Relaxed structures from a DFT study of the intrinsic stacking fault on (111) in a random zinc-blende Zn0.667Mg0.333Se alloy

They can include metastable forms and reference structures, such as a clean host or a free molecule. Learned potentials proposed many of the starting structures, and made any amorphous part.

The alloy (Mg24Se72Zn48), relaxed in r2SCAN:
144
Lattice="12.2212 -7.0559 0 0 14.1119 0 0 -2.352 19.9656" pbc="T T T"
Mg 10.229 -5.829 0.362
Zn 4.129 -2.337 0.439
Zn 8.162 -2.269 0.382
Zn 2.044 1.212 0.373
Zn 6.102 1.156 0.392
Mg 8.088 4.649 0.43
Zn 4.011 4.694 0.415
Mg 6.077 8.236 0.415
Mg 0.05 11.712 0.406
Zn 10.167 1.135 0.467
Zn 0 4.731 0.461
Zn 2.029 8.21 0.477
Se 1.979 1.226 2.837
Se 10.261 -5.866 2.918
Se 4.172 -2.385 2.9
Se 8.189 -2.286 2.852
Se 12.209 -2.336 2.927
Se 6.157 1.145 2.863
Se 10.16 1.158 2.934
Se 4.038 4.802 2.885
Se 2.023 8.235 2.94
Se 8.057 4.644 2.982
Se 12.214 4.596 2.952
Se 6.078 8.188 2.972
Mg 2.05 -1.177 3.719
Zn 6.175 -1.17 3.688
Zn 10.189 -1.165 3.746
Mg 4.076 2.393 3.711
Zn 1.998 5.902 3.731
Zn 4.07 9.392 3.718
Mg 8.173 -4.683 3.762
Zn 8.134 2.307 3.767
Zn 12.193 2.279 3.752
Zn 0.012 2.394 3.753
Mg 10.163 5.845 3.802
Zn 6.078 5.861 3.777
Se 10.157 -1.211 6.223
Se 6.183 -1.133 6.155
Se 8.123 2.329 6.24
Se 12.124 2.27 6.216
Se 0.01 2.371 6.232
Se 6.2 5.839 6.24
Se 1.939 5.871 6.199
Se 4.072 9.415 6.171
Se 8.242 -4.755 6.31
Se 1.972 -1.092 6.265
Se 4.056 2.464 6.268
Se 10.187 5.841 6.354
Zn 8.173 0 7.049
Mg 4.077 7.013 7.046
Mg 1.981 10.591 7.038
Zn 12.172 -7.008 7.074
Mg 6.151 -3.518 7.086
Zn 10.224 -3.53 7.082
Mg 4.108 0.046 7.086
Zn 12.147 -0.044 7.065
Zn 6.119 3.524 7.072
Zn 10.149 3.472 7.058
Zn 2.004 3.575 7.061
Zn 8.183 7.036 7.115
Se 12.149 -6.992 9.525
Se 8.139 -0.022 9.529
Se 12.157 -0.032 9.545
Se 10.183 3.427 9.514
Se 6.039 3.467 9.537
Se 2.031 3.638 9.527
Se 10.185 -3.5 9.55
Se 4.141 -0.037 9.636
Se 4.158 7.008 9.604
Se 8.157 7.119 9.575
Se 2.106 10.614 9.584
Se 6.136 -3.521 9.654
Zn 10.173 -5.817 10.379
Zn 4.109 -2.363 10.434
Zn 12.2 -2.353 10.375
Zn 8.175 -2.335 10.396
Zn 10.142 1.13 10.378
Mg 2.032 1.225 10.388
Zn 6.149 1.157 10.391
Zn 4.083 4.688 10.421
Mg 8.128 4.675 10.383
Mg 12.21 4.716 10.413
Mg 2.059 8.21 10.431
Zn 6.132 8.239 10.405
Se 0.017 4.641 12.847
Se 10.233 -5.841 12.855
Se 4.013 -2.368 12.881
Se 8.229 -2.301 12.86
Se 1.966 1.199 12.936
Se 6.166 1.196 12.857
Se 10.135 1.223 12.86
Se 8.152 4.636 12.938
Se 4.081 4.669 12.909
Se 6.086 8.185 12.855
Se 12.204 4.726 12.985
Se 2.105 8.271 12.984
Mg 6.123 -3.523 13.721
Zn 10.207 -3.525 13.695
Zn 8.153 0.022 13.705
Mg 12.213 -0.009 13.71
Zn 2.027 3.513 13.715
Zn 6.13 3.496 13.732
Zn 4.109 7.025 13.715
Zn 12.196 -7.028 13.769
Mg 4.066 0.022 13.752
Zn 10.183 3.531 13.753
Mg 8.173 7.046 13.758
Zn 2.025 10.618 13.766
Se 12.192 -7.009 16.241
Se 10.08 -3.557 16.169
Se 8.048 -0.056 16.178
Se 2.024 3.447 16.175
Se 6.211 3.449 16.201
Se 10.212 3.604 16.216
Se 0.013 7.046 16.249
Se 4.207 7.074 16.176
Se 2.053 10.695 16.225
Se 6.078 -3.513 16.299
Se 4.043 -0.003 16.319
Se 8.16 7.067 16.322
Mg 10.129 1.17 17.036
Mg 4.107 4.659 17.014
Zn 8.171 4.707 17.035
Mg 2.113 8.26 17.032
Zn 0.016 11.825 17.016
Zn 10.174 -5.848 17.068
Zn 8.107 -2.362 17.053
Mg 12.181 -2.408 17.086
Zn 4.075 -2.328 17.125
Zn 6.08 1.139 17.068
Zn 2.011 1.16 17.08
Zn 6.156 8.273 17.093
Se 10.194 -5.748 19.527
Se 0.084 -2.341 19.472
Se 8.145 -2.309 19.525
Se 5.991 1.125 19.531
Se 8.153 4.687 19.492
Se 6.149 -5.796 19.551
Se 4.065 -2.356 19.59
Se 10.172 1.085 19.584
Se 1.991 1.195 19.554
Se 3.989 4.655 19.571
Se 2.169 8.17 19.598
Se 12.214 -2.345 19.659

The alloy (Mg24Se72Zn48), relaxed in r2SCAN:
144
Lattice="12.2212 -7.0559 0 0 14.1119 0 2.0369 1.176 19.9655" pbc="T T T"
Mg 10.237 -5.833 0.362
Zn 4.136 -2.336 0.443
Zn 8.164 -2.276 0.384
Zn 2.045 1.207 0.378
Zn 6.1 1.158 0.395
Mg 8.089 4.648 0.428
Zn 4.013 4.697 0.411
Mg 6.073 8.239 0.42
Mg 0.049 11.715 0.402
Zn 12.219 -2.324 0.458
Zn 10.173 1.138 0.462
Zn 2.028 8.208 0.472
Se 1.978 1.219 2.841
Se 8.187 -2.291 2.852
Se 12.208 -2.338 2.924
Se 6.156 1.144 2.865
Se 10.164 1.157 2.932
Se 12.209 4.597 2.949
Se 4.039 4.801 2.88
Se 2.021 8.233 2.935
Se 10.26 8.241 2.918
Se 4.173 11.728 2.904
Se 8.057 4.642 2.981
Se 6.073 8.189 2.977
Zn 12.231 -4.664 3.75
Zn 6.177 -1.171 3.692
Zn 10.187 -1.167 3.741
Mg 4.075 2.392 3.709
Zn 2 5.9 3.725
Zn 4.063 9.392 3.719
Mg 2.047 12.927 3.725
Zn 8.135 2.304 3.764
Zn 12.195 2.283 3.751
Mg 10.161 5.844 3.809
Zn 6.077 5.86 3.774
Mg 8.173 9.425 3.763
Se 12.227 -4.687 6.228
Se 10.153 -1.215 6.218
Se 6.185 -1.134 6.16
Se 8.124 2.327 6.237
Se 12.132 2.28 6.216
Se 6.198 5.838 6.236
Se 1.948 5.869 6.193
Se 4.06 9.421 6.173
Se 4.057 2.464 6.265
Se 8.244 9.362 6.311
Se 1.964 13.009 6.272
Se 10.184 5.847 6.363
Zn 12.149 -0.045 7.031
Mg 4.082 7.02 7.045
Zn 10.227 -3.529 7.094
Mg 4.1 0.043 7.072
Zn 8.175 0.001 7.057
Zn 6.123 3.523 7.071
Zn 10.148 3.473 7.053
Zn 2 3.569 7.051
Zn 8.174 7.041 7.113
Zn 12.173 7.108 7.083
Mg 1.982 10.591 7.083
Mg 6.144 10.588 7.079
Se 8.141 -0.024 9.539
Se 12.159 -0.036 9.501
Se 10.176 3.424 9.507
Se 6.04 3.468 9.537
Se 2.019 3.626 9.515
Se 12.157 7.13 9.536
Se 10.191 -3.504 9.566
Se 4.124 -0.045 9.619
Se 4.172 7.027 9.605
Se 8.14 7.125 9.571
Se 2.115 10.617 9.641
Se 6.121 10.569 9.645
Zn 8.151 -2.356 10.371
Zn 12.211 -2.331 10.374
Zn 6.122 1.143 10.373
Zn 10.169 1.124 10.364
Mg 2.043 1.226 10.423
Zn 4.063 4.698 10.371
Mg 8.131 4.689 10.379
Mg 12.191 4.724 10.414
Mg 2.043 8.18 10.423
Zn 10.158 8.274 10.379
Zn 6.141 8.241 10.465
Zn 4.142 11.765 10.467
Se 8.128 -2.386 12.826
Se 12.273 -2.318 12.848
Se 6.065 1.167 12.831
Se 10.257 1.216 12.84
Se 4.008 4.716 12.841
Se 8.185 4.72 12.934
Se 6.121 8.206 12.939
Se 10.183 8.171 12.853
Se 4.152 11.806 12.924
Se 2.025 1.2 12.988
Se 12.159 4.76 12.979
Se 2.044 8.16 12.972
Mg 10.206 -3.546 13.729
Zn 4.081 0.034 13.732
Mg 8.157 0.007 13.716
Zn 12.213 -0.016 13.725
Zn 10.17 3.525 13.748
Zn 2.028 3.563 13.745
Zn 4.079 7.007 13.715
Zn 8.18 7.041 13.736
Mg 2.051 10.593 13.737
Zn 6.15 10.574 13.701
Mg 6.077 3.539 13.756
Zn 12.204 7.097 13.759
Se 12.106 -0.033 16.191
Se 4.096 0.113 16.198
Se 10.087 3.459 16.211
Se 2.017 3.584 16.221
Se 4.079 6.953 16.176
Se 8.263 6.987 16.204
Se 12.244 7.156 16.219
Se 6.243 10.611 16.163
Se 10.196 -3.516 16.301
Se 8.112 0.015 16.295
Se 6.075 3.52 16.321
Se 2.073 10.586 16.274
Zn 2.062 1.25 16.999
Mg 12.174 4.71 17.023
Mg 6.151 8.192 17.003
Mg 4.166 11.804 17.048
Zn 8.195 -2.311 17.085
Zn 12.21 -2.329 17.063
Zn 6.109 1.197 17.123
Zn 10.135 1.156 17.077
Zn 4.05 4.679 17.096
Zn 8.114 4.669 17.063
Mg 2.008 8.171 17.067
Zn 10.208 8.25 17.052
Se 8.187 -2.269 19.544
Se 12.232 -2.227 19.523
Se 2.127 1.188 19.458
Se 10.181 1.215 19.541
Se 8.027 4.654 19.529
Se 10.189 8.22 19.504
Se 6.104 1.171 19.589
Se 12.21 4.616 19.576
Se 4.027 4.719 19.564
Se 2.032 8.237 19.646
Se 6.026 8.186 19.563
Se 4.211 11.703 19.608

The alloy (Mg24Se72Zn48), relaxed in r2SCAN:
144
Lattice="12.2212 -7.0559 0 0 14.1119 0 -2.0369 1.176 19.9633" pbc="T T T"
Mg 10.229 -5.826 0.364
Zn 4.132 -2.334 0.441
Zn 8.168 -2.273 0.382
Zn 2.044 1.208 0.38
Zn 6.1 1.154 0.395
Mg 8.091 4.648 0.429
Zn 4.008 4.696 0.413
Mg 6.07 8.232 0.41
Mg 0.043 11.717 0.409
Zn 10.168 1.143 0.465
Zn -0.004 4.728 0.462
Zn 2.031 8.21 0.476
Se 1.98 1.222 2.842
Se 10.261 -5.871 2.921
Se 4.172 -2.383 2.902
Se 8.191 -2.289 2.85
Se 6.158 1.144 2.866
Se 10.162 1.159 2.933
Se -0.013 4.717 2.926
Se 4.039 4.8 2.882
Se 2.023 8.235 2.939
Se 8.058 4.642 2.982
Se 6.076 8.185 2.967
Se -0.009 11.655 2.955
Mg 2.05 -1.179 3.73
Zn 6.177 -1.172 3.688
Zn 10.19 -1.166 3.742
Mg 4.076 2.392 3.713
Zn 2 5.9 3.724
Zn 4.07 9.392 3.713
Mg 8.171 -4.686 3.758
Zn 8.137 2.306 3.769
Zn 0.011 2.391 3.754
Mg 10.161 5.843 3.811
Zn 6.078 5.861 3.775
Zn -0.029 9.339 3.753
Se 10.156 -1.213 6.218
Se 6.182 -1.136 6.156
Se 8.127 2.328 6.243
Se 0.007 2.371 6.232
Se 6.197 5.84 6.239
Se 1.945 5.87 6.191
Se -0.102 9.335 6.218
Se 4.072 9.421 6.166
Se 8.241 -4.755 6.306
Se 1.968 -1.093 6.279
Se 4.054 2.464 6.271
Se 10.183 5.838 6.365
Zn 8.172 -0.002 7.047
Zn -0.069 7.014 7.037
Mg 4.076 7.022 7.043
Mg 1.982 10.587 7.045
Mg 6.152 -3.521 7.088
Zn 10.221 -3.532 7.082
Mg 4.109 0.045 7.089
Zn -0.056 0.052 7.082
Zn 6.123 3.524 7.066
Zn 10.145 3.472 7.085
Zn 2 3.575 7.062
Zn 8.179 7.038 7.114
Se 8.139 -0.029 9.525
Se -0.083 0.073 9.533
Se 10.175 3.422 9.549
Se 6.047 3.467 9.529
Se 2.023 3.642 9.529
Se -0.05 7.026 9.508
Se 10.182 -3.506 9.552
Se 4.15 -0.041 9.641
Se 4.157 7.029 9.602
Se 8.154 7.122 9.573
Se 2.116 10.598 9.592
Se 6.14 -3.534 9.656
Zn 10.156 -5.819 10.405
Zn 4.119 -2.37 10.433
Zn 8.175 -2.341 10.396
Zn 10.161 1.094 10.361
Mg 2.035 1.221 10.379
Zn 6.157 1.16 10.395
Zn -0.038 4.725 10.36
Zn 4.09 4.702 10.378
Mg 8.113 4.695 10.407
Zn 6.14 8.231 10.428
Mg 0.005 11.777 10.403
Mg 2.047 8.195 10.458
Se 10.201 1.105 12.838
Se -0.063 4.727 12.83
Se 10.171 -5.853 12.89
Se 8.207 -2.313 12.862
Se 1.974 1.173 12.92
Se 6.199 1.224 12.861
Se 4.117 4.712 12.851
Se 6.116 8.159 12.887
Se 4.043 11.718 12.878
Se 8.102 4.753 12.969
Se 2.037 8.201 13.024
Se 0.068 11.811 12.966
Zn 10.185 -3.506 13.716
Mg 4.089 0.013 13.733
Zn 8.175 0.002 13.701
Zn 6.098 3.539 13.727
Mg 10.198 3.508 13.728
Zn -0.029 7.011 13.714
Zn 4.11 7.011 13.735
Zn 8.156 7.093 13.738
Mg 6.139 10.565 13.739
Zn -0.029 0.043 13.751
Mg 2.011 3.565 13.756
Zn 2.062 10.578 13.753
Se 10.165 -3.484 16.2
Se 8.041 -0.029 16.171
Se 0.005 0.115 16.213
Se 6.005 3.467 16.194
Se -0.025 6.954 16.172
Se 4.191 6.974 16.203
Se 8.181 7.154 16.202
Se 2.165 10.614 16.205
Se 6.123 -3.518 16.309
Se 4.041 0.016 16.308
Se 2.001 3.533 16.32
Se 10.211 3.509 16.264
Zn 10.202 -5.803 17.014
Zn 8.144 -2.328 17.047
Mg 8.098 4.708 17.009
Mg 2.067 8.178 16.988
Zn 6.141 8.242 17.04
Mg 0.072 11.8 17.049
Zn 4.126 -2.309 17.098
Mg 10.144 1.11 17.094
Zn 2.031 1.203 17.113
Zn 6.069 1.163 17.064
Zn -0.035 4.677 17.089
Zn 4.041 4.668 17.077
Se 8.16 -2.224 19.51
Se -1.954 1.193 19.468
Se 6.109 1.218 19.532
Se 3.952 4.653 19.537
Se 6.117 8.217 19.494
Se 4.115 -2.269 19.555
Se 2.027 1.173 19.583
Se 8.136 4.617 19.566
Se -0.05 4.718 19.558
Se 1.947 8.18 19.554
Se 0.13 11.704 19.611
Se 10.177 1.182 19.663

The alloy (Mg24Se72Zn48), relaxed in r2SCAN:
144
Lattice="12.2212 -7.0559 0 0 14.1119 0 2.0369 1.176 19.9625" pbc="T T T"
Mg 10.237 -5.817 0.369
Zn 4.138 -2.334 0.427
Zn 8.171 -2.275 0.402
Zn 12.219 -2.327 0.444
Zn 2.051 1.21 0.379
Zn 6.099 1.161 0.411
Mg 8.081 4.643 0.394
Zn 4.015 4.689 0.429
Mg 6.079 8.247 0.392
Mg 0.05 11.711 0.411
Zn 10.168 1.13 0.455
Zn 2.027 8.204 0.494
Se 1.983 1.222 2.842
Se 8.191 -2.292 2.864
Se 12.209 -2.339 2.913
Se 6.157 1.148 2.875
Se 10.165 1.156 2.926
Se 4.042 4.797 2.893
Se 10.259 8.246 2.925
Se 4.174 11.728 2.889
Se 8.058 4.642 2.953
Se 12.214 4.595 2.958
Se 2.022 8.233 2.952
Se 6.079 8.192 2.957
Zn 12.234 -4.662 3.748
Zn 6.173 -1.173 3.688
Zn 10.195 -1.166 3.74
Mg 4.075 2.39 3.726
Zn 1.997 5.895 3.728
Zn 4.074 9.395 3.711
Mg 2.054 12.93 3.722
Zn 8.142 2.312 3.757
Zn 12.191 2.28 3.759
Mg 10.157 5.842 3.799
Zn 6.088 5.865 3.761
Mg 8.17 9.423 3.774
Se 12.231 -4.685 6.225
Se 10.157 -1.217 6.214
Se 6.176 -1.138 6.155
Se 8.127 2.331 6.229
Se 12.123 2.272 6.224
Se 6.208 5.842 6.225
Se 1.94 5.866 6.196
Se 4.071 9.427 6.165
Se 4.054 2.461 6.282
Se 8.239 9.36 6.324
Se 1.974 13.014 6.269
Se 10.181 5.841 6.356
Zn 8.17 -0.001 7.026
Mg 4.083 7.02 7.015
Zn 10.229 -3.532 7.088
Mg 4.105 0.041 7.099
Zn 12.145 -0.05 7.051
Zn 6.126 3.529 7.059
Zn 10.146 3.472 7.069
Zn 1.998 3.572 7.068
Zn 8.18 7.038 7.126
Zn 12.172 7.104 7.063
Mg 1.981 10.589 7.055
Mg 6.145 10.593 7.104
Se 8.132 -0.029 9.499
Se 12.151 -0.043 9.525
Se 10.174 3.421 9.528
Se 6.05 3.481 9.522
Se 2.022 3.635 9.536
Se 12.156 7.127 9.512
Se 10.198 -3.506 9.558
Se 4.171 7.03 9.569
Se 8.151 7.123 9.589
Se 2.105 10.61 9.608
Se 4.142 -0.043 9.654
Se 6.124 10.587 9.677
Zn 8.178 -2.34 10.366
Zn 12.2 -2.341 10.401
Zn 10.136 1.105 10.352
Mg 2.035 1.219 10.4
Zn 6.155 1.168 10.363
Zn 4.081 4.712 10.358
Mg 8.128 4.687 10.403
Mg 12.202 4.729 10.399
Mg 2.051 8.182 10.4
Zn 6.13 8.24 10.437
Zn 10.176 8.282 10.378
Zn 4.105 11.749 10.473
Se 8.239 -2.321 12.819
Se 10.119 1.137 12.824
Se 6.183 1.241 12.82
Se 4.075 4.754 12.825
Se 12.233 -2.361 12.881
Se 2.057 8.163 12.947
Se 6.073 8.193 12.9
Se 10.252 8.211 12.851
Se 4.005 11.727 12.928
Se 1.991 1.167 12.952
Se 8.151 4.709 12.968
Se 12.184 4.771 12.964
Zn 12.213 -4.695 13.741
Mg 6.147 -1.153 13.695
Zn 10.219 -1.166 13.7
Mg 12.184 2.332 13.732
Mg 4.095 2.377 13.747
Zn 8.168 2.355 13.734
Zn 2.05 5.828 13.713
Zn 6.088 5.855 13.713
Zn 4.055 9.372 13.698
Mg 8.18 9.412 13.723
Zn 2.005 12.953 13.749
Zn 10.154 5.921 13.754
Se 4.057 9.409 16.15
Se 12.223 -4.69 16.222
Se 10.226 -1.155 16.185
Se 8.155 2.344 16.217
Se 2.055 5.754 16.182
Se 6.063 5.784 16.18
Se 10.051 5.954 16.218
Se 2.033 13.018 16.208
Se 6.232 -1.1 16.256
Se 4.12 2.334 16.306
Se 12.137 2.3 16.265
Se 8.209 9.497 16.284
Zn 12.219 -2.348 17.029
Zn 2.052 1.225 17.031
Zn 8.082 4.673 17.029
Mg 12.156 4.729 17.026
Mg 6.119 8.203 17.029
Zn 10.196 8.273 17.046
Mg 4.131 11.796 17.049
Zn 8.228 -2.277 17.074
Zn 6.158 1.202 17.116
Zn 10.141 1.151 17.076
Zn 4.065 4.658 17.088
Mg 2.021 8.165 17.067
Se 8.204 -2.252 19.535
Se 12.226 -2.22 19.498
Se 2.124 1.187 19.489
Se 10.167 1.21 19.544
Se 8.009 4.644 19.503
Se 10.204 8.226 19.499
Se 6.113 1.178 19.584
Se 12.217 4.61 19.577
Se 4.035 4.72 19.558
Se 2.037 8.24 19.646
Se 6.021 8.177 19.586
Se 4.207 11.69 19.61

The alloy (Mg24Se72Zn48), relaxed in r2SCAN:
144
Lattice="12.2212 -7.0559 0 0 14.1119 0 -2.0369 1.176 19.9632" pbc="T T T"
Mg 10.237 -5.83 0.356
Zn 4.134 -2.329 0.428
Zn 8.167 -2.276 0.395
Zn 2.06 1.216 0.384
Zn 6.095 1.156 0.399
Mg 8.096 4.639 0.395
Zn 4.006 4.693 0.429
Mg 6.075 8.245 0.404
Mg 0.042 11.704 0.404
Zn 10.171 1.138 0.476
Zn 0.009 4.726 0.455
Zn 2.03 8.206 0.479
Se 1.986 1.226 2.843
Se 10.26 -5.87 2.918
Se 4.173 -2.382 2.888
Se 8.189 -2.293 2.86
Se 6.154 1.146 2.868
Se 10.164 1.161 2.94
Se -0.007 4.718 2.92
Se 4.037 4.799 2.893
Se 2.021 8.236 2.943
Se 8.061 4.641 2.955
Se 6.079 8.192 2.964
Se -0.015 11.649 2.952
Mg 2.049 -1.183 3.713
Zn 6.173 -1.172 3.686
Zn 10.194 -1.168 3.738
Zn 0.012 2.392 3.746
Mg 4.078 2.393 3.726
Zn 1.998 5.902 3.733
Zn 4.071 9.395 3.709
Mg 8.174 -4.69 3.77
Zn 8.135 2.312 3.76
Mg 10.156 5.842 3.805
Zn 6.087 5.863 3.76
Zn -0.027 9.338 3.763
Se 10.16 -1.215 6.214
Se 6.179 -1.137 6.152
Se 8.125 2.331 6.233
Se 0.011 2.372 6.223
Se 6.208 5.841 6.226
Se 1.942 5.869 6.2
Se -0.099 9.331 6.228
Se 4.072 9.426 6.162
Se 8.243 -4.755 6.32
Se 1.971 -1.1 6.261
Se 4.058 2.462 6.283
Se 10.181 5.84 6.36
Zn 8.173 -0.002 7.028
Mg 4.084 7.021 7.019
Mg 6.148 -3.52 7.093
Zn 10.229 -3.531 7.085
Zn -0.049 0.05 7.059
Mg 4.103 0.039 7.088
Zn 6.127 3.531 7.067
Zn 10.143 3.472 7.077
Zn 2.001 3.572 7.065
Zn -0.073 7.009 7.055
Zn 8.179 7.037 7.129
Mg 1.983 10.588 7.052
Se 8.133 -0.03 9.501
Se -0.07 0.075 9.507
Se 10.165 3.423 9.539
Se 6.052 3.481 9.531
Se 2.025 3.633 9.533
Se -0.063 7.018 9.531
Se 10.195 -3.502 9.554
Se 4.135 -0.051 9.64
Se 4.168 7.028 9.574
Se 8.146 7.123 9.592
Se 2.103 10.603 9.603
Se 6.122 -3.525 9.664
Zn 10.171 -5.824 10.373
Zn 8.171 -2.342 10.365
Zn 10.139 1.102 10.356
Mg 2.035 1.216 10.393
Zn 6.145 1.159 10.351
Zn -0.02 4.714 10.39
Zn 4.082 4.71 10.366
Mg 8.123 4.693 10.429
Mg 2.058 8.184 10.424
Zn 6.125 8.245 10.432
Mg -0.017 11.787 10.387
Zn 4.102 -2.37 10.462
Se 10.251 -5.888 12.845
Se 8.225 -2.329 12.819
Se 10.128 1.125 12.83
Se 6.165 1.226 12.805
Se 4.076 4.755 12.835
Se 1.995 1.161 12.944
Se 0.019 4.689 12.867
Se 6.068 8.211 12.893
Se 4.009 11.722 12.915
Se -0.014 11.836 12.948
Se 8.145 4.728 13.001
Se 2.083 8.175 12.978
Mg 8.173 -4.708 13.736
Mg 6.132 -1.163 13.706
Zn 10.218 -1.197 13.685
Zn 8.152 2.34 13.693
Zn 0.002 2.358 13.733
Zn 2.044 5.828 13.713
Zn 6.066 5.895 13.731
Zn 10.188 5.934 13.74
Mg -0.028 9.402 13.722
Zn 4.081 9.396 13.747
Zn 2.032 -1.159 13.753
Mg 4.089 2.374 13.751
Se 10.201 -1.286 16.163
Se 2.15 -1.109 16.214
Se 0.027 2.337 16.213
Se 8.072 2.291 16.153
Se 2.004 5.766 16.179
Se 5.967 5.94 16.201
Se 10.175 5.983 16.198
Se -0.037 9.407 16.249
Se 4.139 9.49 16.218
Se 8.155 -4.685 16.305
Se 6.156 -1.155 16.276
Se 4.088 2.347 16.312
Zn 10.215 -5.825 17.045
Mg 8.083 4.712 16.977
Mg 2.057 8.194 17.017
Zn 6.106 8.262 17.041
Zn 4.136 -2.295 17.067
Zn 8.166 -2.337 17.07
Mg 10.137 1.107 17.088
Zn 2.053 1.197 17.085
Zn 6.1 1.167 17.095
Zn -0.011 4.65 17.053
Zn 4.013 4.68 17.074
Mg 0.045 11.814 17.052
Se 4.119 -2.259 19.532
Se 8.163 -2.221 19.53
Se -1.934 1.185 19.496
Se 8.145 4.599 19.54
Se -0.038 4.716 19.535
Se 3.938 4.653 19.535
Se 6.116 8.221 19.495
Se 2.031 1.176 19.563
Se 6.109 1.217 19.559
Se 1.953 8.177 19.578
Se 0.133 11.699 19.611
Se 10.176 1.182 19.66

The alloy (Mg24Se72Zn48), relaxed in r2SCAN:
144
Lattice="12.2212 -7.0559 0 0 14.1119 0 0 -2.352 19.9655" pbc="T T T"
Mg 10.226 -5.829 0.366
Zn 4.134 -2.336 0.424
Zn 8.166 -2.276 0.388
Zn 2.057 1.214 0.389
Zn 6.099 1.151 0.404
Zn 0.004 4.733 0.447
Zn 4.006 4.693 0.426
Mg 8.09 4.654 0.404
Mg 6.083 8.245 0.399
Mg 0.05 11.706 0.382
Zn 10.172 1.125 0.48
Zn 2.022 8.206 0.49
Se 1.988 1.223 2.847
Se 10.26 -5.871 2.924
Se 4.174 -2.386 2.885
Se 8.189 -2.294 2.855
Se 12.211 -2.336 2.915
Se 6.154 1.143 2.871
Se 10.165 1.155 2.942
Se 12.213 4.591 2.937
Se 4.037 4.799 2.894
Se 2.018 8.233 2.949
Se 8.06 4.644 2.961
Se 6.082 8.189 2.96
Mg 2.05 -1.186 3.712
Zn 6.174 -1.175 3.686
Zn 10.191 -1.171 3.743
Zn 0.013 2.395 3.744
Mg 4.079 2.393 3.728
Zn 1.996 5.897 3.735
Zn 4.072 9.392 3.705
Mg 8.173 -4.688 3.77
Zn 8.136 2.311 3.758
Zn 12.192 2.285 3.761
Mg 10.165 5.837 3.799
Zn 6.084 5.862 3.764
Se 10.159 -1.216 6.217
Se 6.18 -1.136 6.152
Se 8.124 2.333 6.232
Se 12.122 2.275 6.227
Se 0.012 2.375 6.223
Se 6.204 5.841 6.228
Se 1.937 5.868 6.203
Se 4.07 9.423 6.158
Se 8.241 -4.752 6.319
Se 1.972 -1.096 6.259
Se 4.057 2.465 6.286
Se 10.182 5.839 6.355
Zn 8.173 0.002 7.03
Mg 4.08 7.02 7.021
Mg 1.983 10.591 7.046
Zn 12.171 -7.005 7.054
Mg 6.144 -3.519 7.088
Zn 10.23 -3.532 7.087
Mg 4.105 0.04 7.089
Zn 12.145 -0.045 7.06
Zn 6.127 3.532 7.071
Zn 10.143 3.472 7.073
Zn 2.001 3.573 7.075
Zn 8.18 7.037 7.119
Se 12.15 -6.983 9.5
Se 8.14 -0.028 9.504
Se 12.153 -0.04 9.538
Se 10.17 3.421 9.533
Se 6.053 3.48 9.535
Se 2.029 3.633 9.545
Se 10.195 -3.508 9.556
Se 4.143 -0.047 9.642
Se 4.162 7.025 9.575
Se 8.144 7.121 9.581
Se 2.104 10.61 9.596
Se 6.116 -3.525 9.657
Zn 10.168 -5.834 10.37
Zn 8.167 -2.345 10.353
Zn 12.2 -2.346 10.397
Zn 10.14 1.11 10.373
Mg 2.034 1.209 10.386
Zn 6.155 1.158 10.36
Zn 4.089 4.711 10.382
Mg 8.13 4.693 10.416
Mg 12.203 4.732 10.386
Mg 2.053 8.194 10.414
Zn 6.122 8.244 10.419
Zn 4.101 -2.364 10.464
Se 10.243 -5.908 12.843
Se 8.212 -2.329 12.804
Se 6.181 1.223 12.815
Se 4.003 -2.382 12.917
Se 1.991 1.139 12.935
Se 10.126 1.147 12.853
Se 0.014 4.685 12.875
Se 4.096 4.765 12.856
Se 12.199 4.778 12.945
Se 6.069 8.213 12.877
Se 8.164 4.731 12.984
Se 2.077 8.201 12.964
Mg 8.173 -4.707 13.718
Zn 12.217 -4.724 13.716
Mg 6.127 -1.167 13.719
Zn 10.197 -1.189 13.664
Mg 4.084 2.357 13.722
Zn 8.145 2.37 13.723
Zn 2.046 5.856 13.683
Zn 6.114 5.906 13.731
Zn 4.089 9.401 13.733
Zn 2.014 -1.177 13.77
Mg 12.199 2.363 13.757
Zn 10.191 5.92 13.769
Se 10.108 -1.225 16.132
Se 2.019 5.86 16.136
Se 2.069 -1.196 16.241
Se 0.007 2.243 16.187
Se 8.021 2.401 16.196
Se 10.19 5.906 16.242
Se 6.162 5.965 16.205
Se 4.189 9.477 16.2
Se 8.188 -4.681 16.282
Se 6.121 -1.178 16.294
Se 4.049 2.253 16.27
Se 12.202 2.43 16.298
Mg 10.107 1.168 17.032
Mg 4.088 4.687 17.041
Zn 8.146 4.738 17.001
Mg 2.101 8.251 17.033
Zn 0.017 11.824 17.049
Zn 10.193 -5.873 17.068
Zn 8.137 -2.353 17.083
Mg 12.186 -2.401 17.054
Zn 4.099 -2.336 17.096
Zn 2.019 1.122 17.075
Zn 6.071 1.147 17.091
Zn 6.167 8.29 17.064
Se 6.155 -5.788 19.528
Se 10.196 -5.754 19.528
Se 0.092 -2.33 19.501
Se 8.156 4.697 19.466
Se 4.068 -2.356 19.571
Se 8.146 -2.312 19.551
Se 12.216 -2.34 19.638
Se 5.981 1.12 19.55
Se 10.172 1.067 19.579
Se 1.994 1.188 19.553
Se 3.986 4.658 19.595
Se 2.176 8.158 19.597
